Relaxed structures: ScIr2RhB2

In ScIr2RhB2, every Rh atom was replaced by Cu, Ag or Au. Each began in the structure of ScIr2RhB2, and the atoms and the lattice relaxed within its symmetry.

ScIr2RhB2 (Cmmm), relaxed in PBEsol:
{"group": "Cmmm", "cell": {"a": 5.374, "b": 9.231, "c": 3.049}, "sites": [["B", "4i", 0, 0.3339, 0], ["Ir", "4f", 0.25, 0.25, 0.5], ["Rh", "2c", 0, 0.5, 0.5], ["Sc", "2a", 0, 0, 0]]}

ScIr2RhB2 (Cmmm), relaxed in r2SCAN+D3(BJ)-ATM:
{"group": "Cmmm", "cell": {"a": 5.405, "b": 9.282, "c": 3.033}, "sites": [["B", "4i", 0, 0.3341, 0], ["Ir", "4f", 0.25, 0.25, 0.5], ["Rh", "2c", 0, 0.5, 0.5], ["Sc", "2a", 0, 0, 0]]}

ScIr2RhB2 (Cmmm), relaxed in HSE06:
{"group": "Cmmm", "cell": {"a": 5.506, "b": 9.449, "c": 2.908}, "sites": [["B", "4i", 0, 0.3344, 0], ["Ir", "4f", 0.25, 0.25, 0.5], ["Rh", "2c", 0, 0.5, 0.5], ["Sc", "2a", 0, 0, 0]]}

ScIr2CuB2 (Cmmm), unstable to distortion according to a learned potential, relaxed in PBEsol:
{"group": "Cmmm", "cell": {"a": 5.357, "b": 8.571, "c": 3.186}, "sites": [["B", "4i", 0, 0.3295, 0], ["Cu", "2c", 0, 0.5, 0.5], ["Ir", "4f", 0.25, 0.25, 0.5], ["Sc", "2a", 0, 0, 0]]}

ScIr2CuB2 (Cmmm), unstable to distortion according to a learned potential, relaxed in r2SCAN+D3(BJ)-ATM:
{"group": "Cmmm", "cell": {"a": 5.376, "b": 8.584, "c": 3.192}, "sites": [["B", "4i", 0, 0.3289, 0], ["Cu", "2c", 0, 0.5, 0.5], ["Ir", "4f", 0.25, 0.25, 0.5], ["Sc", "2a", 0, 0, 0]]}

ScIr2CuB2 (Cmmm), unstable to distortion according to a learned potential, relaxed in HSE06:
{"group": "Cmmm", "cell": {"a": 5.36, "b": 8.614, "c": 3.214}, "sites": [["B", "4i", 0, 0.3229, 0], ["Cu", "2c", 0, 0.5, 0.5], ["Ir", "4f", 0.25, 0.25, 0.5], ["Sc", "2a", 0, 0, 0]]}

ScIr2AgB2 (Cmmm), unstable to distortion according to a learned potential, relaxed in PBEsol:
{"group": "Cmmm", "cell": {"a": 5.373, "b": 9.156, "c": 3.275}, "sites": [["Ag", "2c", 0, 0.5, 0.5], ["B", "4i", 0, 0.298, 0], ["Ir", "4f", 0.25, 0.25, 0.5], ["Sc", "2a", 0, 0, 0]]}

ScIr2AgB2 (Cmmm), unstable to distortion according to a learned potential, relaxed in r2SCAN+D3(BJ)-ATM:
{"group": "Cmmm", "cell": {"a": 5.384, "b": 9.213, "c": 3.291}, "sites": [["Ag", "2c", 0, 0.5, 0.5], ["B", "4i", 0, 0.2941, 0], ["Ir", "4f", 0.25, 0.25, 0.5], ["Sc", "2a", 0, 0, 0]]}

ScIr2AgB2 (Cmmm), unstable to distortion according to a learned potential, relaxed in HSE06:
{"group": "Cmmm", "cell": {"a": 5.355, "b": 9.243, "c": 3.313}, "sites": [["Ag", "2c", 0, 0.5, 0.5], ["B", "4i", 0, 0.2903, 0], ["Ir", "4f", 0.25, 0.25, 0.5], ["Sc", "2a", 0, 0, 0]]}

ScIr2AuB2 (Cmmm), unstable to distortion according to a learned potential, relaxed in PBEsol:
{"group": "Cmmm", "cell": {"a": 5.38, "b": 9.142, "c": 3.268}, "sites": [["Au", "2c", 0, 0.5, 0.5], ["B", "4i", 0, 0.3048, 0], ["Ir", "4f", 0.25, 0.25, 0.5], ["Sc", "2a", 0, 0, 0]]}

ScIr2AuB2 (Cmmm), unstable to distortion according to a learned potential, relaxed in r2SCAN+D3(BJ)-ATM:
{"group": "Cmmm", "cell": {"a": 5.388, "b": 9.176, "c": 3.282}, "sites": [["Au", "2c", 0, 0.5, 0.5], ["B", "4i", 0, 0.3025, 0], ["Ir", "4f", 0.25, 0.25, 0.5], ["Sc", "2a", 0, 0, 0]]}

ScIr2AuB2 (Cmmm), unstable to distortion according to a learned potential, relaxed in HSE06:
{"group": "Cmmm", "cell": {"a": 5.358, "b": 9.173, "c": 3.302}, "sites": [["Au", "2c", 0, 0.5, 0.5], ["B", "4i", 0, 0.3001, 0], ["Ir", "4f", 0.25, 0.25, 0.5], ["Sc", "2a", 0, 0, 0]]}
